Relaxed structures: Pnma YF3(101) on R-3m Ba2NF(01-12)

1 cell of YF3(101) on 2 of Ba2NF(01-12), with [010] along [01-1-1]; the film is strained by +3.2% and +1.8% in the plane and −1.7% along its normal. The learned potential PET-MAD placed the film on the substrate, for up to three pairs of terminations. DFT then relaxed up to 6 Å on each side of the interface, with the rest of the substrate held and the rest of the film rigid, and the same atoms of each slab alone.

The interface (28 Ba, 86 F, 14 N and 24 Y atoms), relaxed in r2SCAN+rVV10:
152
Lattice="0 6.9592 0 -7.9535 0 0 0 0 57.6" pbc="T T F"
Ba -5.963 1.619 6.508
Ba -1.986 1.619 6.508
N -3.987 0.681 7.79
N -0.01 0.681 7.79
F -5.965 3.674 8.131
F -1.988 3.674 8.131
Ba -5.965 6.204 9.198
Ba -1.988 6.204 9.198
Ba -3.981 2.483 9.717
Ba -0.005 2.483 9.717
F -7.944 4.967 10.985
F -3.967 4.967 10.985
N -5.96 1.31 11.206
N -1.984 1.31 11.206
Ba -3.977 0.239 12.707
Ba 0 0.239 12.707
Ba -5.965 3.454 12.8
Ba -1.988 3.454 12.8
N -3.977 2.414 14.379
N 0 2.414 14.379
F -5.965 5.894 14.379
F -1.988 5.894 14.379
Ba -5.965 1.375 15.958
Ba -1.988 1.375 15.958
Ba -3.977 4.59 16.051
Ba 0 4.59 16.051
F -3.977 0.071 17.63
F 0 0.071 17.63
N -5.965 3.55 17.63
N -1.988 3.55 17.63
Ba -3.977 2.511 19.209
Ba 0 2.511 19.209
Ba -5.965 5.726 19.302
Ba -1.988 5.726 19.302
F -5.965 1.207 20.881
F -1.988 1.207 20.881
N -3.977 4.687 20.881
N 0 4.687 20.881
Ba -5.965 3.647 22.461
Ba -1.988 3.647 22.461
Ba -3.977 6.862 22.553
Ba 0 6.862 22.553
N -5.887 5.758 24.061
N -2.08 5.793 24.101
F -3.916 2.298 24.236
F -0.013 1.962 24.393
Ba -0.002 4.535 25.413
Ba -4.01 4.645 25.562
Ba -1.948 0.852 26.045
Ba -6.046 0.843 26.188
F -2.004 3.348 26.919
F -5.979 3.364 26.949
N -7.932 6.279 27.257
N -4 6.838 28.006
Ba -1.908 5.237 28.659
Ba -6.166 5.138 28.793
F -6.268 1.318 29.533
Y -4.074 0.971 29.789
F -1.85 1.107 30.093
F -4.051 3.29 30.076
F -0.399 3.633 30.31
F -7.754 6.215 30.666
Y -7.858 1.529 30.943
F -4.873 6.143 31.021
F -2.507 5.108 31.243
F -6.226 3.047 31.565
Y -4.401 4.222 32.122
Y -0.593 4.915 32.271
F -0.879 0.212 32.643
F -0.893 2.713 32.62
F -3.817 1.991 32.655
F -6.539 5.047 33.087
F -2.361 4.809 33.652
F -6.582 1.401 33.773
F -4.695 6.268 34.104
F -4.783 3.642 34.216
Y -0.705 1.46 34.502
Y -4.496 1.422 34.767
F -0.152 3.705 34.857
F -0.182 6.178 34.9
F -2.506 0.185 35.133
F -2.514 2.703 35.186
Y -6.149 4.982 35.37
Y -1.912 4.936 35.808
F -5.952 0.156 36.115
F -5.953 2.748 36.115
F -4.166 4.926 36.533
F -0.443 1.455 36.657
F -7.719 4.929 37.125
F -3.998 1.457 37.25
F -2.211 3.641 37.668
F -2.211 6.229 37.667
Y -6.253 1.451 37.974
Y -1.935 1.454 38.42
F -5.618 3.647 38.495
F -5.614 6.229 38.499
F -0.03 0.158 38.808
F -0.025 2.74 38.811
Y -3.71 4.931 38.887
Y -7.344 4.936 39.333
F -3.431 0.156 39.641
F -3.432 2.748 39.64
F -1.645 4.926 40.059
F -5.875 1.455 40.183
F -5.197 4.929 40.65
F -1.477 1.457 40.776
F -7.643 3.641 41.193
F -7.643 6.229 41.193
Y -3.731 1.451 41.499
Y -7.367 1.454 41.946
F -3.097 3.647 42.021
F -3.092 6.229 42.025
F -5.462 0.158 42.333
F -5.457 2.74 42.337
Y -1.188 4.931 42.413
Y -4.822 4.936 42.858
F -0.909 0.156 43.166
F -0.911 2.748 43.165
F -7.077 4.926 43.584
F -3.353 1.455 43.708
F -2.676 4.929 44.175
F -6.909 1.457 44.301
F -5.122 3.641 44.719
F -5.122 6.229 44.718
Y -1.21 1.451 45.025
Y -4.846 1.454 45.471
F -0.576 3.647 45.546
F -0.571 6.229 45.55
F -2.938 0.174 45.855
F -2.939 2.73 45.858
Y -6.61 4.934 45.933
Y -2.347 4.933 46.403
F -6.369 0.175 46.667
F -6.37 2.734 46.666
F -4.581 4.933 47.104
F -0.819 1.455 47.326
F -0.076 4.933 47.715
F -4.426 1.456 47.861
F -2.58 3.636 48.225
F -2.581 6.234 48.225
Y -6.734 1.455 48.492
Y -2.449 1.456 49.072
F -5.974 3.511 49.095
F -5.971 6.36 49.096
F -0.378 0.197 49.638
F -0.379 2.713 49.637
Y -4.007 4.936 49.66
Y -7.684 4.935 49.875
F -3.578 0.067 50.35
F -3.581 2.845 50.348
F -1.795 4.937 50.552
F -5.885 4.932 51.147

The strained slab of Pnma YF3(101) alone (72 F and 24 Y atoms), relaxed in r2SCAN+rVV10:
96
Lattice="0 6.9592 0 -7.9535 0 0 0 0 34.56" pbc="T T F"
F -5.322 1.405 6.587
F -1.417 1.407 7.188
F -7.59 3.496 7.357
F -7.589 6.278 7.358
Y -3.499 1.407 7.827
Y -7.176 1.407 8.033
F -2.821 3.622 8.085
F -2.82 6.15 8.084
F -5.191 2.845 8.607
Y -0.751 4.887 8.64
F -5.19 6.927 8.607
Y -4.418 4.886 9.22
F -0.616 0.106 9.487
F -0.615 2.707 9.486
F -6.73 4.886 9.849
F -3.158 1.406 9.974
F -2.368 4.886 10.381
F -6.559 1.407 10.611
F -4.777 3.606 11.04
F -4.775 6.163 11.043
Y -0.83 1.407 11.307
Y -4.533 1.406 11.777
F -0.248 3.61 11.851
F -0.247 6.163 11.854
F -2.596 0.114 12.125
F -2.596 2.7 12.124
Y -6.308 4.883 12.234
Y -1.983 4.888 12.68
F -6.023 0.108 12.987
F -6.025 2.699 12.986
F -4.237 4.877 13.405
F -0.514 1.407 13.529
F -7.79 4.88 13.996
F -4.07 1.409 14.122
F -2.283 3.592 14.54
F -2.283 6.181 14.539
Y -6.324 1.402 14.846
Y -2.007 1.406 15.292
F -5.69 3.599 15.367
F -5.685 6.181 15.371
F -0.101 0.11 15.68
F -0.097 2.691 15.683
Y -3.781 4.883 15.759
Y -7.415 4.888 16.205
F -3.502 0.108 16.512
F -3.503 2.699 16.512
F -1.716 4.877 16.93
F -5.946 1.407 17.055
F -5.269 4.88 17.522
F -1.549 1.409 17.647
F -7.715 3.592 18.065
F -7.715 6.181 18.064
Y -3.803 1.402 18.371
Y -7.439 1.406 18.817
F -3.168 3.599 18.893
F -3.164 6.181 18.897
F -5.533 0.11 19.205
F -5.529 2.691 19.209
Y -1.26 4.883 19.284
Y -4.894 4.888 19.73
F -0.981 0.108 20.038
F -0.982 2.699 20.037
F -7.148 4.877 20.456
F -3.425 1.407 20.58
F -2.748 4.88 21.047
F -6.981 1.409 21.173
F -5.193 3.592 21.59
F -5.193 6.181 21.59
Y -1.282 1.402 21.896
Y -4.917 1.406 22.343
F -0.647 3.599 22.418
F -0.642 6.181 22.422
F -3.009 0.126 22.727
F -3.01 2.682 22.73
Y -6.682 4.885 22.804
Y -2.418 4.884 23.274
F -6.44 0.127 23.539
F -6.442 2.686 23.538
F -4.652 4.885 23.976
F -0.891 1.407 24.198
F -0.148 4.884 24.586
F -4.497 1.407 24.733
F -2.651 3.588 25.097
F -2.652 6.185 25.097
Y -6.805 1.407 25.364
Y -2.52 1.408 25.944
F -6.045 3.463 25.967
F -6.042 6.312 25.968
F -0.449 0.149 26.509
F -0.451 2.665 26.509
Y -4.078 4.888 26.532
Y -7.756 4.887 26.747
F -3.649 0.019 27.221
F -3.652 2.797 27.22
F -1.866 4.888 27.423
F -5.957 4.883 28.019
